Relaxed surfaces of TlDyP2Se6 (P21)

Miller indices refer to the conventional cell with roughly a = 6.9 Å, b = 7.7 Å, c = 10.4 Å, beta = 91.1°. A slab's termination, or an adsorbate's site, needn't be the most stable one. Unless it was free, the lattice is the bulk crystal's, which may come from another functional.

A (001) slab (4 Dy, 8 P, 24 Se and 4 Tl atoms), relaxed in r2SCAN+rVV10:
40
Lattice="6.7501 0 0 0 7.5198 0 0 0 35.5475" pbc="T T F"
Se 2.296 3.05 7.679
Tl 5.522 3.799 8.007
P 2.01 3.824 9.629
Se 0.637 5.481 9.88
Se 5.997 1.451 10.047
P 1.135 2.169 10.865
Se 3.748 4.414 10.921
Se 2.74 0.657 10.958
Se 5.734 6.861 12.521
Dy 4.659 2.093 12.709
Dy 1.77 5.859 12.666
Se 0.692 3.117 12.828
Se 3.691 4.414 14.427
Se 2.697 0.663 14.462
P 5.307 5.922 14.488
Se 0.426 5.203 15.322
Se 5.882 1.655 15.426
P 4.439 0.061 15.722
Tl 1.001 0.002 17.68
Se 4.154 6.861 17.71
Se 2.148 3.101 17.837
Tl 5.302 3.761 17.868
P 1.863 3.821 19.826
Se 0.42 5.415 20.121
Se 5.876 1.443 20.226
Se 2.611 0.654 21.121
P 0.995 2.162 21.059
Se 3.605 4.423 21.086
Se 5.61 6.877 22.72
Dy 1.643 5.853 22.839
Dy 4.532 2.099 22.881
Se 0.568 3.101 23.026
Se 2.554 0.654 24.627
Se 3.562 4.417 24.589
P 5.167 5.929 24.682
Se 0.305 5.21 25.5
Se 5.665 1.722 25.667
P 4.292 0.065 25.918
Tl 0.78 0.039 27.54
Se 4.006 6.81 27.869

A (001) slab (4 Dy, 8 P, 24 Se and 4 Tl atoms), relaxed in r2SCAN+rVV10:
40
Lattice="6.7501 0 0 0 7.5198 0 0 0 35.8535" pbc="T T F"
Se 2.567 2.897 7.91
Tl 3.04 7.137 8.404
P 2.068 3.786 9.764
Se 0.691 5.479 9.887
Se 5.936 1.538 10.173
P 1.041 2.224 11.001
Se 3.712 4.441 11.139
Se 2.685 0.712 11.227
Se 5.718 6.89 12.643
Dy 1.742 5.868 12.805
Dy 4.671 2.136 12.882
Se 0.657 3.173 12.971
Se 2.7 0.693 14.629
Se 3.683 4.451 14.598
P 5.302 5.956 14.622
Se 0.421 5.24 15.463
Se 5.899 1.683 15.581
P 4.451 0.093 15.872
Tl 1.016 0.029 17.838
Se 4.174 6.893 17.862
Se 2.128 3.133 17.991
Tl 5.287 3.789 18.015
P 1.852 3.853 19.981
Se 0.403 5.443 20.273
Se 5.881 1.48 20.39
P 1 2.196 21.231
Se 3.602 4.453 21.225
Se 2.619 0.691 21.256
Se 5.645 6.933 22.883
Dy 4.56 2.108 23.049
Dy 1.631 5.896 22.972
Se 0.584 3.13 23.211
Se 3.617 4.472 24.627
Se 2.591 0.681 24.714
P 5.261 5.984 24.853
Se 0.366 5.298 25.681
Se 5.611 1.72 25.966
P 4.234 0.027 26.09
Tl 3.262 3.377 27.449
Se 3.735 6.657 27.944

A (102) slab (6 Dy, 12 P, 36 Se and 6 Tl atoms), relaxed in r2SCAN+rVV10 with the first 26 atoms held:
60
Lattice="7.5198 0 0 0 17.0207 0 0 0 28.5246" pbc="T T F"
Se 3.104 12.836 11.703
Se 1.449 16.695 11.796
Se 1.657 8.406 12.001
Se 5.417 15.59 12.491
Se 5.209 7.302 12.696
Se 6.864 11.161 12.789
Dy 2.096 2.34 13.125
P 3.822 14.26 13.12
Se 0.667 4.961 13.35
Se 6.871 1.371 13.618
Tl 3.773 10.326 13.602
P 2.165 15.696 13.585
Se 4.413 4.144 13.929
Se 0.653 14.439 14.596
Se 3.111 0.192 14.906
P 5.925 2.888 14.94
Tl 0.013 8.257 14.923
Se 4.427 13.622 15.175
P 0.062 4.324 15.405
Dy 5.856 16.243 15.4
Se 3.104 7.423 15.735
Se 1.449 11.281 15.828
Se 1.657 2.993 16.033
Se 5.417 10.177 16.524
Se 5.209 1.889 16.729
Se 6.864 5.747 16.822
Se 3.007 1.251 7.745
Se 1.662 5.283 7.766
Se 5.468 3.947 8.431
P 3.845 2.696 9.048
Se 0.709 10.365 9.303
Dy 2.07 7.699 9.378
P 2.207 4.15 9.538
Se 6.859 6.781 9.557
Se 4.369 9.448 9.737
Tl 3.825 16.059 9.733
Se 0.677 2.884 10.533
P 5.856 8.298 10.841
Se 3.136 5.571 10.987
Tl 0.015 13.47 10.957
Se 4.402 2.037 11.142
Dy 5.881 4.636 11.31
P 0.051 9.727 11.303
P 3.81 8.856 17.221
Dy 2.122 13.947 17.215
Se 0.642 16.547 17.383
Se 6.896 13.012 17.538
Tl 3.775 5.114 17.567
P 2.096 10.285 17.684
Se 4.436 15.699 17.992
Tl 0.065 2.524 18.791
Se 0.61 9.135 18.787
Se 3.099 11.802 18.967
P 5.967 14.433 18.987
Dy 5.83 10.884 19.147
Se 4.469 8.218 19.222
P 0.085 15.888 19.477
Se 1.708 14.636 20.094
Se 6.767 0.312 20.779
Se 5.422 13.3 20.758

A (10-2) slab (6 Dy, 12 P, 36 Se and 6 Tl atoms), relaxed in r2SCAN+rVV10 with the first 28 atoms held:
60
Lattice="7.5198 0 0 0 16.7822 0 0 0 30.3894" pbc="T T F"
Tl 3.773 12.841 12.338
Se 4.427 2.03 12.825
Se 6.871 4.588 12.761
P 3.822 16.662 12.78
Se 3.111 6.152 13.539
Se 0.667 8.71 13.474
P 0.062 10.861 13.519
Tl 0.013 14.681 13.962
Se 4.413 9.491 14.099
Dy 5.856 6.894 14.334
Se 3.104 15.693 14.54
Se 1.657 11.832 14.625
Se 1.449 3.305 14.895
P 5.925 10.81 15.028
P 2.165 5.3 15.361
Se 5.209 12.805 15.494
Se 6.864 0.417 15.85
Se 5.417 4.278 15.765
Dy 2.096 9.216 16.056
Se 0.653 6.619 16.29
Tl 3.773 1.429 16.428
P 3.822 5.25 16.87
Se 4.427 7.4 16.915
Se 6.871 9.958 16.851
Se 3.111 11.522 17.629
Se 0.667 14.08 17.564
P 0.062 16.231 17.609
Tl 0.013 3.269 18.052
Se 6.759 6.491 7.697
Se 0.551 3.28 9.355
P 0.024 5.468 9.355
Se 3.209 0.959 9.483
Tl 0.04 8.922 9.852
Se 4.438 4.073 10.022
Se 1.719 6.363 10.388
Dy 5.881 1.637 10.546
Se 1.435 14.76 10.839
P 5.939 5.444 10.917
P 2.239 16.702 11.179
Se 5.236 7.446 11.415
Se 6.905 11.786 11.727
Se 5.475 15.697 11.683
Dy 2.097 3.8 11.888
Se 0.751 1.236 12.231
Se 4.511 14.874 18.158
Dy 5.857 12.31 18.502
Se 1.715 0.413 18.706
Se 3.145 4.324 18.663
Se 1.477 8.664 18.974
P 5.999 16.19 19.211
P 2.179 10.666 19.472
Se 5.195 1.35 19.551
Dy 2.121 14.473 19.843
Se 5.479 9.747 20.002
Se 0.678 12.037 20.368
Tl 3.8 7.188 20.537
Se 6.968 15.151 20.907
P 3.784 10.642 21.035
Se 4.311 12.83 21.035
Se 2.999 9.619 22.693
